Relaxed structures: P4/mbm Nb3Si2(111) on Fm-3m Ba2MgWO6(111)

2 cells of Nb3Si2(111) on 4 of Ba2MgWO6(111), with [1-10] along [11-2]; the film is strained by +4.1% and −3.2% in the plane and −0.3% along its normal. The learned potential PET-MAD placed the film on the substrate, for up to three pairs of terminations. DFT then relaxed up to 6 Å on each side of the interface, with the rest of the substrate held and the rest of the film rigid, and the same atoms of each slab alone.

The interface (32 Ba, 16 Mg, 60 Nb, 96 O, 40 Si and 16 W atoms), relaxed in r2SCAN+rVV10:
260
Lattice="-8.5656 -4.9454 0 5.7104 -9.8907 0 0 0 46.08" pbc="T T F"
Mg -0.005 -6.597 6.919
Mg -2.86 -1.651 6.919
O 2.851 -9.79 7.482
O -1.506 -7.465 7.539
O 1.514 -7.47 7.487
O -0.004 -4.844 7.482
O -4.362 -2.52 7.539
O -1.342 -2.525 7.487
Ba -5.577 -9.816 7.566
O 4.201 -7.463 7.639
Ba -8.432 -4.871 7.566
O 1.346 -2.517 7.639
O -1.346 -12.405 7.698
Ba -0.141 -9.973 7.686
O -2.852 -9.802 7.699
O -4.202 -7.46 7.698
Ba -2.996 -5.028 7.686
O -5.707 -4.857 7.699
W -2.891 -8.264 8.701
W 2.895 -8.22 8.651
W -5.747 -3.318 8.701
W 0.039 -3.275 8.651
O 0.042 -11.592 9.846
Ba -2.846 -11.535 9.844
O 4.206 -9.068 9.781
O -1.451 -9.007 9.846
O 1.475 -9.043 9.764
O 2.819 -6.665 9.786
Ba -5.702 -6.59 9.844
O -2.813 -6.647 9.846
O -4.306 -4.062 9.846
O -1.38 -4.097 9.764
O 1.351 -4.123 9.781
O -0.036 -1.72 9.786
O -4.229 -9.036 9.863
O -7.084 -4.091 9.863
Ba -0.018 -6.606 10.002
Ba -2.873 -1.66 10.002
Mg 0 -9.891 11.04
Mg -2.856 -4.946 11.04
Mg -5.709 -9.89 11.053
Mg -8.564 -4.945 11.053
Ba -2.855 -8.242 12.226
Ba 2.855 -8.242 12.226
Ba -5.71 -3.297 12.226
Ba 0 -3.297 12.226
O -2.855 -13.115 12.277
O -4.22 -10.751 12.277
O -1.49 -10.751 12.277
O 1.49 -10.751 12.277
O -5.71 -8.17 12.277
O 0 -8.17 12.277
O -7.075 -5.806 12.277
O -4.346 -5.806 12.277
O -1.365 -5.806 12.277
O 1.365 -5.806 12.277
O -2.855 -3.224 12.277
O -1.49 -0.86 12.277
W -2.855 -11.539 13.392
W -5.71 -6.594 13.392
W 0 -6.594 13.392
W -2.855 -1.648 13.392
O -4.22 -12.327 14.506
O -1.49 -12.327 14.506
O -2.855 -9.963 14.506
O 2.855 -9.963 14.506
O -7.075 -7.382 14.506
O -4.346 -7.382 14.506
O -1.365 -7.382 14.506
O 1.365 -7.382 14.506
O -5.71 -5.018 14.506
O 0 -5.018 14.506
O -4.22 -2.436 14.506
O -1.49 -2.436 14.506
Ba 0 -9.891 14.557
Ba -2.855 -4.945 14.557
Ba 2.855 -4.945 14.557
Ba 0 0 14.557
Mg -2.855 -8.242 15.723
Mg 2.855 -8.242 15.723
Mg -5.71 -3.297 15.723
Mg 0 -3.297 15.723
Ba -2.855 -11.539 16.889
O 0 -11.467 16.94
O -4.346 -9.103 16.94
O -1.365 -9.103 16.94
O 1.365 -9.103 16.94
O 4.346 -9.103 16.94
Ba -5.71 -6.594 16.889
Ba 0 -6.594 16.889
O -2.855 -6.521 16.94
O 2.855 -6.521 16.94
O -7.201 -4.157 16.94
O -4.22 -4.157 16.94
O -1.49 -4.157 16.94
O 1.49 -4.157 16.94
Ba -2.855 -1.648 16.889
O 0 -1.576 16.94
W 0 -9.891 18.054
W -2.855 -4.945 18.054
W 2.855 -4.945 18.054
W 0 0 18.054
O -2.855 -13.26 19.169
O -4.346 -10.679 19.169
O -1.365 -10.679 19.169
O 1.365 -10.679 19.169
O -5.71 -8.315 19.169
O 0 -8.315 19.169
Ba -2.855 -8.242 19.22
Ba 2.855 -8.242 19.22
O -7.201 -5.733 19.169
O -4.22 -5.733 19.169
O -1.49 -5.733 19.169
O 1.49 -5.733 19.169
O -2.855 -3.369 19.169
Ba -5.71 -3.297 19.22
Ba 0 -3.297 19.22
O -1.365 -0.788 19.169
Mg -0.002 -6.572 20.321
Mg -5.721 -6.595 20.39
Mg -2.804 -1.619 20.422
Mg -2.861 -11.537 20.461
Ba -0.059 -9.878 21.395
O -2.889 -9.783 21.474
O -1.556 -7.415 21.528
Ba -2.881 -4.967 21.478
O 3.063 -9.816 21.613
O -4.22 -7.388 21.568
O 1.621 -7.441 21.569
Ba 2.835 -4.962 21.551
Ba -8.543 -4.934 21.639
O -5.753 -4.828 21.617
O 0.072 -4.842 21.567
O -1.311 -12.305 21.683
O 1.376 -12.339 21.723
O 1.379 -2.519 21.706
O -1.299 -2.429 21.653
O -4.277 -12.351 21.909
W -2.93 -8.317 22.7
W 0.002 -13.171 22.768
W 2.863 -8.32 22.825
W -0.019 -3.301 22.808
Ba -0.008 -6.67 23.408
O 1.376 -9.319 23.454
O -4.294 -9.13 23.61
O -1.509 -4.153 23.62
O -1.528 -9.167 23.664
O -1.53 -13.922 23.814
Ba -5.703 -6.725 23.771
O -4.437 -4.244 23.861
Ba -2.819 -1.708 23.858
O -2.971 -6.847 24.03
O 1.208 -4.251 24.074
O 0.055 -1.965 24.142
O 0.002 -11.846 24.236
O 3.993 -9.146 24.187
Ba -3.188 -11.425 24.291
O 2.521 -7.08 24.274
Mg 0.008 -9.908 24.554
Mg -2.793 -4.918 24.789
Si -1.676 -14.088 25.525
Si -0.565 -6.375 26.098
Nb 1.25 -4.487 26.126
Nb 4.226 -9.461 26.299
Nb 1.953 -7.225 26.403
Nb -3.016 -7.1 26.437
Nb 0.441 -1.558 26.41
Nb -0.083 -12.019 26.455
Nb -5.162 -4.811 26.671
Nb -0.981 -8.871 26.814
Si 1.531 -9.826 26.854
Si -5.671 -7.399 26.907
Nb -4.433 -9.494 27.475
Nb -2.945 -2.069 27.452
Si -4.31 -12.136 27.613
Si -0.716 -3.531 27.648
Si -2.181 -10.937 27.666
Si -2.8 -4.767 27.678
Nb -2.129 -13.506 28.198
Nb -0.615 -6.051 28.478
Si -6.578 -5.816 28.539
Si 0.679 -8.251 28.593
Nb 0.112 -10.763 29.235
Nb 3.063 -9.047 29.195
Nb -4.102 -6.586 29.243
Nb 2.312 -6.194 29.181
Nb -4.823 -3.765 29.198
Nb 1.467 -3.355 29.221
Nb -0.595 -1.3 29.175
Nb -2.005 -8.711 29.254
Si 2.537 -11.588 29.913
Si -4.617 -9.117 29.924
Nb -3.376 -11.322 30.133
Nb -1.901 -3.869 30.165
Si -3.308 -13.881 30.585
Si -1.148 -12.628 30.563
Si -1.888 -6.451 30.65
Si 0.317 -5.192 30.665
Nb 0.346 -7.779 31.106
Nb -6.809 -5.315 31.064
Si 1.592 -9.967 31.339
Si -5.546 -7.495 31.339
Nb 1.079 -12.494 32.018
Nb 4.045 -10.78 32.016
Nb -1.008 -10.402 32.017
Nb -3.093 -8.307 32.016
Nb 3.275 -7.927 32.017
Nb -3.863 -5.455 32.017
Nb 2.506 -5.076 32.018
Nb 0.42 -2.984 32.017
Si -3.606 -10.835 32.694
Si -2.179 -3.417 32.694
Nb -2.358 -13.008 32.97
Nb -0.931 -5.59 32.97
Si -0.865 -8.175 33.42
Si 1.28 -6.948 33.424
Si -8.003 -5.702 33.42
Si -5.858 -4.476 33.424
Nb 1.346 -9.533 33.874
Nb -5.792 -7.06 33.874
Si -4.534 -9.238 34.125
Si -3.106 -1.82 34.125
Nb -2.084 -10.061 34.812
Nb 3.52 -6.827 34.813
Nb -3.618 -4.354 34.813
Nb -0.656 -2.643 34.812
Nb 0.009 -12.162 34.856
Nb 4.289 -9.688 34.859
Nb -2.849 -7.215 34.859
Nb 1.437 -4.744 34.856
Si -2.587 -12.613 35.502
Si -1.159 -5.194 35.502
Nb 0.087 -7.347 35.781
Nb -7.051 -4.874 35.781
Si 0.13 -9.93 36.209
Si 2.295 -8.682 36.215
Si -7.009 -7.457 36.209
Si -4.843 -6.209 36.215
Nb 2.356 -11.293 36.634
Nb -4.782 -8.82 36.634
Si -3.509 -11.013 36.889
Si -2.081 -3.595 36.889
Nb -1.024 -11.828 37.561
Nb 4.521 -8.626 37.56
Nb -2.617 -6.153 37.56
Nb 0.404 -4.41 37.561
Nb -1.867 -8.95 37.692
Nb 2.45 -6.461 37.692
Nb -4.688 -3.988 37.692
Nb -0.439 -1.532 37.692
Nb 1.096 -9.119 38.423
Si -0.187 -6.875 38.45
Nb -6.042 -6.646 38.423
Si -7.325 -4.403 38.45
Si 1.19 -11.677 39.098
Si 3.271 -10.469 39.091
Si -5.948 -9.204 39.098
Si -3.867 -7.996 39.091
Nb -3.748 -10.591 39.239
Nb -2.32 -3.173 39.239

The strained slab of P4/mbm Nb3Si2(111) alone (60 Nb and 40 Si atoms), relaxed in r2SCAN+rVV10:
100
Lattice="-8.5656 -4.9454 0 5.7104 -9.8907 0 0 0 26.88" pbc="T T F"
Si -1.846 -13.929 6.664
Si -0.419 -6.511 6.664
Nb -0.149 -11.988 7.489
Nb 4.189 -9.483 7.489
Nb -2.949 -7.011 7.489
Nb 1.279 -4.57 7.489
Nb -0.936 -8.897 7.647
Nb 1.906 -7.256 7.647
Nb -5.232 -4.783 7.647
Nb 0.492 -1.479 7.647
Si 1.514 -9.857 7.716
Si -5.624 -7.385 7.716
Nb -4.405 -9.495 8.415
Nb -2.978 -2.077 8.415
Si -4.279 -12.129 8.644
Si -2.189 -10.922 8.644
Si -2.851 -4.711 8.644
Si -0.761 -3.504 8.644
Nb -2.092 -13.502 9.28
Nb -0.665 -6.084 9.28
Si 0.622 -8.313 9.572
Si -6.516 -5.84 9.572
Nb 0.04 -10.815 10.216
Nb 3.079 -9.06 10.217
Nb -2.014 -8.718 10.187
Nb -4.059 -6.587 10.217
Nb 2.291 -6.233 10.187
Nb -4.847 -3.76 10.187
Nb 1.467 -3.397 10.216
Nb -0.586 -1.3 10.187
Si 2.521 -11.602 10.885
Si -4.617 -9.13 10.885
Nb -3.353 -11.317 11.127
Nb -1.926 -3.899 11.127
Si -3.305 -13.884 11.598
Si -1.155 -12.644 11.599
Si -1.877 -6.466 11.598
Si 0.273 -5.226 11.599
Nb 0.326 -7.801 12.072
Nb -6.812 -5.328 12.072
Si 1.584 -9.987 12.321
Si -5.554 -7.515 12.321
Nb 1.071 -12.514 13
Nb 4.037 -10.8 12.998
Nb -1.016 -10.422 12.998
Nb -3.101 -8.327 12.998
Nb 3.267 -7.947 12.998
Nb -3.871 -5.475 12.998
Nb 2.498 -5.096 13
Nb 0.412 -3.004 12.998
Si -3.614 -10.855 13.676
Si -2.187 -3.437 13.676
Nb -2.366 -13.029 13.951
Nb -0.939 -5.611 13.951
Si -0.873 -8.195 14.402
Si 1.272 -6.968 14.406
Si -8.011 -5.723 14.402
Si -5.866 -4.496 14.406
Nb 1.338 -9.553 14.856
Nb -5.8 -7.08 14.856
Si -4.542 -9.258 15.107
Si -3.114 -1.84 15.107
Nb 0.001 -12.182 15.838
Nb -2.092 -10.081 15.794
Nb 4.281 -9.708 15.84
Nb -2.857 -7.235 15.84
Nb 3.512 -6.847 15.795
Nb 1.429 -4.764 15.838
Nb -3.626 -4.374 15.795
Nb -0.664 -2.663 15.794
Si -2.595 -12.633 16.484
Si -1.167 -5.215 16.484
Nb 0.079 -7.367 16.763
Nb -7.059 -4.894 16.763
Si 0.122 -9.95 17.191
Si 2.287 -8.702 17.197
Si -7.017 -7.477 17.191
Si -4.851 -6.229 17.197
Nb 2.348 -11.313 17.616
Nb -4.79 -8.84 17.616
Si -3.517 -11.033 17.871
Si -2.089 -3.615 17.871
Nb -1.032 -11.848 18.543
Nb 4.513 -8.646 18.542
Nb -2.625 -6.173 18.542
Nb 0.396 -4.43 18.543
Nb -1.875 -8.97 18.674
Nb 2.442 -6.481 18.674
Nb -4.696 -4.008 18.674
Nb -0.447 -1.552 18.674
Nb 1.088 -9.139 19.405
Si -0.195 -6.896 19.431
Nb -6.05 -6.666 19.405
Si -7.333 -4.423 19.431
Si 1.182 -11.697 20.079
Si 3.263 -10.489 20.073
Si -5.956 -9.224 20.079
Si -3.874 -8.016 20.073
Nb -3.756 -10.611 20.221
Nb -2.328 -3.193 20.221

The interface (32 Ba, 16 Mg, 60 Nb, 96 O, 40 Si and 16 W atoms), relaxed in r2SCAN+rVV10:
260
Lattice="-8.5656 -4.9454 0 5.7104 -9.8907 0 0 0 46.08" pbc="T T F"
Mg -0.005 -6.597 6.763
Mg -2.86 -1.651 6.763
O 2.851 -9.79 7.326
O 1.514 -7.47 7.332
O -0.004 -4.844 7.326
O -1.342 -2.525 7.332
Ba -5.577 -9.816 7.41
O -1.506 -7.465 7.383
Ba -8.432 -4.871 7.41
O -4.362 -2.52 7.383
O -1.346 -12.405 7.542
Ba -0.141 -9.973 7.531
O -2.852 -9.802 7.544
O -4.202 -7.46 7.542
O 4.201 -7.463 7.483
Ba -2.996 -5.028 7.531
O -5.707 -4.857 7.544
O 1.346 -2.517 7.483
W -2.891 -8.264 8.545
W 2.895 -8.22 8.496
W -5.747 -3.318 8.545
W 0.039 -3.275 8.496
O 4.206 -9.068 9.626
O 1.475 -9.043 9.609
O 2.819 -6.665 9.63
O -1.38 -4.097 9.609
O 1.351 -4.123 9.626
O -0.036 -1.72 9.63
O 0.042 -11.592 9.69
Ba -2.846 -11.535 9.689
O -4.229 -9.036 9.707
O -1.451 -9.007 9.69
Ba -5.702 -6.59 9.689
O -2.813 -6.647 9.69
O -7.084 -4.091 9.707
O -4.306 -4.062 9.69
Ba -0.018 -6.606 9.847
Ba -2.873 -1.66 9.847
Mg -5.709 -9.89 10.897
Mg 0 -9.891 10.884
Mg -8.564 -4.945 10.897
Mg -2.856 -4.946 10.884
O -2.855 -13.115 12.122
O -4.22 -10.751 12.122
O -1.49 -10.751 12.122
O 1.49 -10.751 12.122
O -5.71 -8.17 12.122
Ba -2.855 -8.242 12.07
O 0 -8.17 12.122
Ba 2.855 -8.242 12.07
O -7.075 -5.806 12.122
O -4.346 -5.806 12.122
O -1.365 -5.806 12.122
O 1.365 -5.806 12.122
Ba -5.71 -3.297 12.07
Ba 0 -3.297 12.07
O -2.855 -3.224 12.122
O -1.49 -0.86 12.122
W -2.855 -11.539 13.236
W -5.71 -6.594 13.236
W 0 -6.594 13.236
W -2.855 -1.648 13.236
O -4.22 -12.327 14.35
O -1.49 -12.327 14.35
O -2.855 -9.963 14.35
O 2.855 -9.963 14.35
Ba 0 -9.891 14.402
O -7.075 -7.382 14.35
O -4.346 -7.382 14.35
O -1.365 -7.382 14.35
O 1.365 -7.382 14.35
O -5.71 -5.018 14.35
O 0 -5.018 14.35
Ba -2.855 -4.945 14.402
Ba 2.855 -4.945 14.402
O -4.22 -2.436 14.35
O -1.49 -2.436 14.35
Ba 0 0 14.402
Mg -2.855 -8.242 15.567
Mg 2.855 -8.242 15.567
Mg -5.71 -3.297 15.567
Mg 0 -3.297 15.567
Ba -2.855 -11.539 16.733
Ba -5.71 -6.594 16.733
Ba 0 -6.594 16.733
Ba -2.855 -1.648 16.733
O 0 -11.467 16.784
O -4.346 -9.103 16.784
O -1.365 -9.103 16.784
O 1.365 -9.103 16.784
O 4.346 -9.103 16.784
O -2.855 -6.521 16.784
O 2.855 -6.521 16.784
O -7.201 -4.157 16.784
O -4.22 -4.157 16.784
O -1.49 -4.157 16.784
O 1.49 -4.157 16.784
O 0 -1.576 16.784
W 0 -9.891 17.899
W -2.855 -4.945 17.899
W 2.855 -4.945 17.899
W 0 0 17.899
O -2.855 -13.26 19.013
O -4.346 -10.679 19.013
O -1.365 -10.679 19.013
O 1.365 -10.679 19.013
O -5.71 -8.315 19.013
O 0 -8.315 19.013
O -7.201 -5.733 19.013
O -4.22 -5.733 19.013
O -1.49 -5.733 19.013
O 1.49 -5.733 19.013
O -2.855 -3.369 19.013
O -1.365 -0.788 19.013
Ba -2.855 -8.242 19.064
Ba 2.855 -8.242 19.064
Ba -5.71 -3.297 19.064
Ba 0 -3.297 19.064
Mg 2.838 -11.514 20.233
Mg -5.709 -6.65 20.238
Mg 0.016 -6.594 20.218
Mg -2.88 -11.511 20.257
Ba -2.827 -4.968 21.31
Ba -2.856 -14.794 21.392
Ba 0.01 -9.872 21.391
O 2.864 -9.8 21.394
O -1.55 -7.46 21.367
O 1.504 -7.406 21.434
O 4.197 -7.372 21.419
Ba 2.843 -4.957 21.441
O 0.081 -4.865 21.419
O 1.423 -2.558 21.418
O -1.357 -2.489 21.368
O 1.323 -12.287 21.544
O -4.295 -7.534 21.548
O -1.367 -12.396 21.647
O -2.919 -9.85 21.552
O -5.786 -4.841 21.584
W -0.028 -3.199 22.518
W -2.834 -8.254 22.644
W 2.899 -8.27 22.557
W -5.649 -3.314 22.687
O 4.279 -8.993 23.503
O -1.309 -8.914 23.519
O -2.795 -6.588 23.516
Ba 0.039 -6.51 23.494
O -4.146 -4.06 23.522
O -1.35 -4.074 23.509
O 0.051 -1.66 23.48
O 1.539 -9.015 23.608
Ba -2.874 -11.595 23.71
Ba 3.034 -11.417 23.748
Ba -5.726 -6.598 23.71
O 2.863 -6.699 23.812
O 0.133 -11.428 23.934
O 1.312 -3.998 23.868
O -3.889 -8.939 24.132
O -6.708 -3.892 24.171
Mg -2.705 -5.003 24.513
Mg 0.04 -9.364 24.802
Si 2.818 -6.495 25.607
Nb 1.479 -4.21 25.837
Nb 0.116 -11.811 25.906
Si -4.172 -3.941 26.246
Nb -4.153 -9.253 26.314
Nb -6.83 -4.278 26.541
Nb 0.366 -6.763 26.919
Nb -3.465 -11.989 26.985
Si 4.796 -9.706 26.999
Nb 2.269 -8.813 26.959
Si -2.331 -7.239 27.028
Nb -4.816 -6.312 27.024
Nb -2.623 -1.923 26.989
Nb -1.795 -4.59 27.12
Nb -1.175 -9.468 27.682
Nb 0.377 -1.944 27.75
Si -5.953 -8.335 28.086
Si -1.101 -12.076 28.164
Si 1.039 -10.78 28.172
Si 0.457 -4.536 28.246
Nb 2.608 -5.959 28.608
Nb -4.564 -3.484 28.732
Si 3.865 -8.191 28.896
Si -3.231 -5.71 28.933
Nb -3.047 -11.025 29.532
Nb -5.891 -6.093 29.524
Nb -2.266 -13.879 29.616
Nb 3.286 -10.676 29.614
Nb 1.245 -8.566 29.561
Nb -3.799 -8.185 29.605
Nb -0.795 -6.466 29.624
Nb -1.585 -3.617 29.621
Si -1.363 -8.993 30.208
Si 0.068 -1.566 30.236
Nb -0.128 -11.181 30.543
Nb 1.384 -3.723 30.548
Si -5.014 -10.047 30.967
Si 1.413 -6.327 30.982
Si -5.765 -3.881 31
Si -3.614 -2.629 31.015
Nb 3.604 -7.691 31.438
Nb -3.534 -5.218 31.438
Si 4.853 -9.863 31.713
Si -2.285 -7.391 31.713
Nb -2.03 -12.769 32.39
Nb 2.253 -10.298 32.391
Nb -2.798 -9.917 32.392
Nb 0.168 -8.203 32.39
Nb -4.885 -7.826 32.391
Nb -6.97 -5.731 32.39
Nb -0.602 -5.351 32.39
Nb -1.371 -2.499 32.392
Si -0.345 -10.731 33.068
Si 1.082 -3.313 33.068
Nb 2.33 -5.487 33.343
Nb -4.808 -3.014 33.343
Si -4.025 -11.79 33.798
Si 2.396 -8.071 33.794
Si -4.742 -5.598 33.794
Si -2.597 -4.372 33.798
Nb 4.611 -9.436 34.226
Nb -2.527 -6.963 34.226
Si -1.267 -9.144 34.495
Si 0.161 -1.726 34.495
Nb -1.795 -11.657 35.184
Nb 1.175 -9.942 35.181
Nb -3.885 -9.584 35.208
Nb -5.963 -7.469 35.181
Nb 0.419 -7.094 35.21
Nb -6.719 -4.622 35.21
Nb -0.367 -4.239 35.184
Nb -2.458 -2.166 35.208
Si 0.626 -12.422 35.942
Si 2.054 -5.004 35.942
Nb 3.336 -7.225 36.128
Nb -3.802 -4.752 36.128
Si -3.009 -13.53 36.561
Si 3.4 -9.831 36.556
Si -3.738 -7.358 36.556
Si -1.582 -6.112 36.561
Nb -1.498 -8.749 36.974
Nb -0.071 -1.331 36.974
Si -0.283 -10.843 37.839
Si 1.144 -3.425 37.839
Nb -0.806 -13.475 37.927
Nb 2.26 -11.707 37.93
Nb -4.878 -9.234 37.93
Nb 0.621 -6.057 37.927
Nb -2.925 -11.321 37.999
Nb 1.45 -8.794 37.995
Nb -5.688 -6.321 37.995
Nb -1.497 -3.902 37.999
Nb 4.388 -9.067 38.78
Si 3.083 -6.784 38.784
Nb -2.75 -6.595 38.78
Si -4.055 -4.311 38.784
Si -2.655 -9.142 39.386
Si -0.578 -7.933 39.376
Si -7.716 -5.461 39.376
Si -1.228 -1.724 39.386

The strained slab of P4/mbm Nb3Si2(111) alone (60 Nb and 40 Si atoms), relaxed in r2SCAN+rVV10:
100
Lattice="-8.5656 -4.9454 0 5.7104 -9.8907 0 0 0 26.88" pbc="T T F"
Nb 0.213 -11.528 6.793
Si 2.929 -6.348 6.753
Nb 1.639 -4.11 6.793
Si -4.208 -3.875 6.753
Nb -4.014 -9.302 7.619
Nb 0.394 -6.758 7.62
Nb -6.743 -4.285 7.62
Nb -2.586 -1.884 7.62
Nb -3.242 -11.998 7.733
Nb 2.342 -8.774 7.733
Nb -4.796 -6.301 7.733
Nb -1.814 -4.58 7.733
Si 4.854 -9.68 7.763
Si -2.284 -7.208 7.763
Nb -1.045 -9.352 8.507
Nb 0.382 -1.934 8.507
Si -0.982 -11.947 8.97
Si 1.169 -10.705 8.972
Si -5.969 -8.233 8.971
Si 0.446 -4.529 8.97
Nb 2.663 -5.885 9.415
Nb -4.475 -3.413 9.415
Si 3.952 -8.119 9.65
Si -3.186 -5.647 9.65
Nb -2.979 -10.97 10.323
Nb 1.322 -8.487 10.324
Nb -5.816 -6.014 10.323
Nb -1.551 -3.552 10.324
Nb -2.164 -13.805 10.371
Nb 3.369 -10.612 10.37
Nb -3.769 -8.139 10.37
Nb -0.736 -6.387 10.371
Si -1.296 -8.92 11.006
Si 0.132 -1.502 11.006
Nb -0.034 -11.105 11.309
Nb 1.394 -3.687 11.309
Si -4.965 -9.985 11.76
Si 1.461 -6.273 11.759
Si -5.677 -3.8 11.759
Si -3.538 -2.567 11.76
Nb 3.668 -7.626 12.203
Nb -3.469 -5.154 12.203
Si 4.918 -9.799 12.477
Si -2.22 -7.326 12.477
Nb -1.965 -12.704 13.155
Nb 2.318 -10.234 13.155
Nb -2.734 -9.852 13.156
Nb 0.232 -8.139 13.154
Nb -4.82 -7.761 13.155
Nb -6.906 -5.666 13.154
Nb -0.537 -5.286 13.155
Nb -1.306 -2.434 13.156
Si -0.281 -10.666 13.833
Si 1.147 -3.248 13.833
Nb 2.395 -5.422 14.108
Nb -4.743 -2.949 14.108
Si -3.96 -11.725 14.562
Si 2.46 -8.007 14.559
Si -4.678 -5.534 14.559
Si -2.532 -4.307 14.562
Nb 4.676 -9.372 14.99
Nb -2.462 -6.899 14.99
Si -1.202 -9.08 15.259
Si 0.225 -1.661 15.259
Nb -1.73 -11.592 15.948
Nb 1.24 -9.877 15.946
Nb -5.898 -7.404 15.946
Nb -0.303 -4.174 15.948
Nb -3.821 -9.519 15.973
Nb 0.484 -7.03 15.975
Nb -6.654 -4.557 15.975
Nb -2.393 -2.101 15.973
Si 0.691 -12.358 16.706
Si 2.118 -4.94 16.706
Nb 3.401 -7.16 16.893
Nb -3.737 -4.687 16.893
Si -2.945 -13.466 17.325
Si 3.464 -9.766 17.32
Si -3.674 -7.294 17.32
Si -1.517 -6.048 17.325
Nb -1.434 -8.685 17.738
Nb -0.006 -1.267 17.738
Si -0.219 -10.778 18.603
Si 1.209 -3.36 18.603
Nb -0.742 -13.411 18.692
Nb 2.324 -11.642 18.694
Nb -4.814 -9.169 18.694
Nb 0.686 -5.993 18.692
Nb -2.86 -11.256 18.763
Nb 1.514 -8.729 18.76
Nb -5.624 -6.256 18.76
Nb -1.432 -3.838 18.763
Nb 4.453 -9.003 19.544
Si 3.147 -6.72 19.548
Nb -2.685 -6.53 19.544
Si -3.991 -4.247 19.548
Si -0.513 -7.869 20.14
Si -7.651 -5.396 20.14
Si -2.591 -9.077 20.15
Si -1.163 -1.659 20.15
